Relaxed structures: F-43m ZnTe(110) on R-3c AlF3(11-20)

4 cells of ZnTe(110) on 3 of AlF3(11-20), with [1-10] along [1-102]; the film is strained by +2.5% and −3.5% in the plane and +0.9% along its normal. The learned potential PET-MAD placed the film on the substrate, for up to three pairs of terminations. DFT then relaxed up to 6 Å on each side of the interface, with the rest of the substrate held and the rest of the film rigid, and the same atoms of each slab alone.

The interface (48 Al, 144 F, 36 Te and 36 Zn atoms), relaxed in r2SCAN+rVV10:
264
Lattice="5.3924 6.9142 0 -9.5984 6.9142 0 0 0 51.84" pbc="T T F"
F -1.768 2.94 6.633
F -6.369 9.854 6.633
F -1.372 9.854 6.633
F -7.986 7.416 6.811
F -2.989 7.416 6.811
F 2.008 7.416 6.811
F -7.168 5.192 7.672
F -2.171 5.192 7.672
F 2.826 5.192 7.672
Al -2.268 3.441 8.112
Al -7.149 6.933 8.148
Al -2.152 6.933 8.148
Al 2.845 6.932 8.148
Al -6.869 10.355 8.112
Al -1.872 10.355 8.112
F -2.352 1.727 8.754
F -6.953 8.642 8.754
F -1.956 8.642 8.754
F -3.816 3.756 8.931
F 1.181 3.756 8.931
F -5.569 6.61 8.933
F -0.572 6.61 8.933
F 4.425 6.61 8.933
F -3.421 10.67 8.931
F -1.231 3.814 9.49
F -5.833 10.729 9.49
F -0.836 10.729 9.49
F -8.137 6.534 9.553
F -3.14 6.534 9.553
F 1.857 6.534 9.553
F 0.115 1.722 9.993
F -4.487 8.636 9.993
F 0.51 8.636 9.993
Al -4.775 3.446 10.453
Al 0.222 3.445 10.453
Al -4.624 6.916 10.462
Al 0.373 6.916 10.462
Al 5.37 6.916 10.462
Al -4.38 10.36 10.453
F -4.708 5.179 10.927
F 0.289 5.179 10.927
F -4.312 12.094 10.927
F -3.289 3.12 11.395
F 1.708 3.12 11.395
F -6.114 7.253 11.394
F -1.117 7.252 11.394
F 3.88 7.252 11.394
F -2.893 10.034 11.395
F -0.806 3.11 11.903
F -8.607 7.254 11.924
F -3.61 7.254 11.924
F 1.387 7.254 11.924
F -5.407 10.025 11.903
F -0.41 10.025 11.903
F -7.199 5.186 12.38
F -2.202 5.186 12.38
F 2.795 5.186 12.38
Al -2.301 3.457 12.864
Al 2.696 3.457 12.864
Al -7.1 6.914 12.864
Al -2.103 6.914 12.864
Al 2.894 6.914 12.864
Al -1.905 10.371 12.864
F -2.4 1.729 13.348
F -7.001 8.643 13.348
F -2.004 8.643 13.348
F -3.782 3.806 13.82
F 1.214 3.806 13.82
F -5.618 6.565 13.82
F -0.621 6.565 13.82
F 4.376 6.565 13.82
F -3.387 10.721 13.82
F -1.284 3.806 14.305
F -8.117 6.565 14.305
F -3.12 6.565 14.305
F 1.877 6.565 14.305
F -5.886 10.721 14.305
F -0.889 10.721 14.305
F 0.099 1.729 14.777
F -4.503 8.643 14.777
F 0.494 8.643 14.777
Al 0 0 15.261
Al -4.799 3.457 15.261
Al 0.198 3.457 15.261
Al -4.601 6.914 15.261
Al 0.395 6.914 15.261
Al -4.404 10.371 15.261
F -4.7 5.186 15.746
F 0.297 5.186 15.746
F -4.305 12.1 15.746
F -3.317 3.108 16.218
F 1.679 3.108 16.218
F -6.083 7.263 16.218
F -1.086 7.263 16.218
F 3.911 7.263 16.218
F -2.922 10.022 16.218
F -0.819 3.108 16.703
F -8.582 7.263 16.703
F -3.585 7.263 16.703
F 1.412 7.263 16.703
F -5.42 10.022 16.703
F -0.424 10.022 16.703
F -7.199 5.186 17.175
F -2.202 5.186 17.175
F 2.795 5.186 17.175
Al -2.301 3.457 17.659
Al 2.696 3.457 17.659
Al -7.1 6.914 17.659
Al -2.103 6.914 17.659
Al 2.894 6.914 17.659
Al -1.905 10.371 17.659
F -2.4 1.729 18.144
F -7.001 8.643 18.144
F -2.004 8.643 18.144
F -3.782 3.806 18.616
F 1.214 3.806 18.616
F -5.618 6.565 18.616
F -0.621 6.565 18.616
F 4.376 6.565 18.616
F -3.387 10.721 18.616
F -1.284 3.806 19.1
F -8.117 6.565 19.1
F -3.12 6.565 19.1
F 1.877 6.565 19.1
F -5.886 10.721 19.1
F -0.889 10.721 19.1
F 0.099 1.728 19.572
F -4.503 8.643 19.572
F 0.494 8.643 19.572
Al 0 0 20.057
Al -4.799 3.457 20.057
Al 0.198 3.457 20.057
Al -4.601 6.914 20.057
Al 0.395 6.914 20.057
Al -4.404 10.371 20.057
F -4.709 5.187 20.544
F 0.312 5.182 20.537
F -4.303 12.101 20.541
F -6.123 7.29 20.92
F 1.706 3.105 20.956
F -2.946 10.024 21.042
F -3.318 3.152 21.069
F -1.079 7.219 21.078
F 3.938 7.267 21.064
F -0.801 3.115 21.517
F -8.578 7.245 21.49
F -3.589 7.238 21.505
F 1.432 7.262 21.5
F -5.425 10.021 21.489
F -0.432 10.015 21.507
F -7.157 5.16 21.979
F 2.821 5.207 22.001
F -2.171 5.187 22.095
Al 2.673 3.455 22.415
Al -7.05 6.925 22.39
Al -2.241 3.456 22.519
Al -2.16 6.916 22.544
Al 2.895 6.929 22.491
Al -1.929 10.358 22.471
F -7.043 8.65 22.884
F -2.064 8.642 22.929
F -2.396 1.737 22.961
F -5.512 6.684 23.222
F 1.156 3.81 23.28
F -3.707 3.799 23.5
F -0.685 6.658 23.54
F -3.353 10.717 23.54
F 4.345 6.631 23.556
F -8.036 6.501 23.819
F -5.892 10.699 23.836
F 1.868 6.629 23.947
F -0.907 10.562 23.932
F -1.24 3.732 24.027
F -3.178 6.607 24.028
F 0.076 1.712 24.474
F -4.242 8.711 24.608
F 0.573 8.663 24.577
Al -4.79 3.517 24.833
Al -9.386 6.886 24.809
Al 0.375 3.459 24.875
Al 0.389 6.919 24.923
Al -4.823 7.003 24.888
Al -4.548 10.417 24.907
F -5.019 5.227 25.146
F 0.379 5.201 25.283
F -4.302 12.124 25.296
F -6.329 7.523 25.43
F 1.944 3.203 25.553
F -0.7 7.241 26.206
F -3.903 3.316 26.275
F -8.852 7.189 26.385
F -5.215 10.173 26.451
Te 2.701 6.62 27.349
Te -1.819 10.377 27.393
Zn 2.494 3.947 27.551
Te -4.162 6.796 27.625
Te -0.121 3.232 27.682
Zn -1.799 7.853 27.919
Zn -4.767 4.278 27.992
Zn -0.348 0.696 28.061
Zn -5.71 7.594 29.647
Zn 1.838 7.411 29.722
Te -5.64 10.192 29.686
Zn -3.095 10.986 29.652
Te -8.254 6.684 29.793
Te -3.521 3.145 29.922
Zn -1.107 4.16 29.897
Te -0.692 6.728 29.941
Zn 2.808 4.052 31.927
Te -4.577 6.69 31.906
Te -1.92 10.168 31.911
Zn 0.127 0.62 31.959
Te 0.274 3.244 31.955
Zn -4.801 4.069 32.013
Te 3.018 6.669 31.959
Zn -2.072 7.561 32.012
Te -3.486 3.235 34.125
Zn -0.966 4.074 34.125
Te -8.285 6.692 34.125
Te -0.79 6.692 34.125
Zn -5.766 7.532 34.125
Zn 1.73 7.531 34.125
Te -5.589 10.149 34.125
Zn -3.069 10.989 34.125
Zn 0.085 0.617 36.297
Te 0.262 3.235 36.297
Zn -4.714 4.074 36.297
Zn 2.781 4.074 36.297
Te -4.537 6.692 36.297
Te 2.958 6.692 36.297
Zn -2.018 7.531 36.297
Te -1.841 10.149 36.297
Te -3.486 3.235 38.468
Zn -0.966 4.074 38.469
Te -8.285 6.692 38.468
Te -0.79 6.692 38.468
Zn -5.766 7.532 38.469
Zn 1.73 7.531 38.469
Te -5.589 10.149 38.468
Zn -3.069 10.989 38.469
Zn 0.075 0.624 40.61
Zn -4.724 4.081 40.61
Zn 2.772 4.081 40.61
Zn -2.027 7.538 40.61
Te 0.25 3.246 40.654
Te -4.549 6.703 40.654
Te 2.946 6.703 40.654
Te -1.853 10.16 40.654
Te -3.479 3.236 42.773
Te -8.278 6.693 42.773
Te -0.783 6.693 42.773
Te -5.582 10.15 42.773
Zn -0.948 4.069 42.882
Zn -5.748 7.526 42.882
Zn 1.748 7.526 42.882
Zn -3.051 10.983 42.882
Zn -0.298 0.896 44.449
Zn -5.097 4.353 44.449
Zn 2.398 4.353 44.449
Zn -2.401 7.81 44.449
Te 0.123 3.345 45.17
Te -4.676 6.802 45.17
Te 2.82 6.802 45.17
Te -1.98 10.259 45.17

The strained slab of F-43m ZnTe(110) alone (36 Te and 36 Zn atoms), relaxed in r2SCAN+rVV10:
72
Lattice="5.3924 6.9142 0 -9.5984 6.9142 0 0 0 32" pbc="T T F"
Te 0.129 3.332 7.125
Te -4.671 6.79 7.126
Te 2.826 6.787 7.127
Te -1.973 10.246 7.128
Zn -0.295 0.885 7.848
Zn -5.094 4.342 7.849
Zn 2.403 4.341 7.848
Zn -2.397 7.799 7.849
Zn -0.942 4.056 9.415
Zn -5.742 7.515 9.417
Zn 1.754 7.514 9.416
Zn -3.045 10.971 9.417
Te -3.474 3.225 9.526
Te -8.273 6.682 9.526
Te -0.777 6.681 9.526
Te -5.577 10.14 9.526
Te 0.256 3.232 11.643
Te -4.543 6.689 11.643
Te 2.952 6.689 11.643
Te -1.847 10.146 11.643
Zn 0.08 0.611 11.689
Zn -4.719 4.069 11.689
Zn 2.777 4.068 11.689
Zn -2.022 7.525 11.688
Te -3.477 3.22 13.83
Zn -0.957 4.06 13.83
Te -8.276 6.677 13.83
Te -0.781 6.677 13.83
Zn -5.757 7.517 13.83
Zn 1.739 7.517 13.83
Te -5.58 10.134 13.83
Zn -3.06 10.974 13.83
Zn 0.094 0.603 16.002
Te 0.271 3.22 16.002
Zn -4.705 4.06 16.002
Zn 2.79 4.06 16.002
Te -4.528 6.677 16.002
Te 2.967 6.677 16.002
Zn -2.009 7.517 16.002
Te -1.832 10.134 16.002
Te -3.477 3.22 18.173
Zn -0.957 4.06 18.174
Te -8.276 6.677 18.173
Te -0.781 6.677 18.173
Zn -5.757 7.517 18.174
Zn 1.739 7.517 18.174
Te -5.58 10.134 18.173
Zn -3.06 10.974 18.174
Zn 0.085 0.609 20.315
Zn -4.715 4.066 20.315
Zn 2.781 4.066 20.315
Zn -2.018 7.523 20.315
Te 0.259 3.231 20.359
Te -4.54 6.688 20.359
Te 2.955 6.688 20.359
Te -1.844 10.145 20.359
Te -3.47 3.221 22.478
Te -8.269 6.678 22.478
Te -0.774 6.678 22.478
Te -5.573 10.135 22.478
Zn -0.939 4.054 22.587
Zn -5.739 7.511 22.587
Zn 1.757 7.511 22.587
Zn -3.042 10.968 22.587
Zn -0.289 0.881 24.154
Zn -5.088 4.338 24.154
Zn 2.407 4.338 24.154
Zn -2.392 7.795 24.154
Te 0.133 3.33 24.875
Te -4.667 6.787 24.875
Te 2.829 6.787 24.875
Te -1.971 10.244 24.875
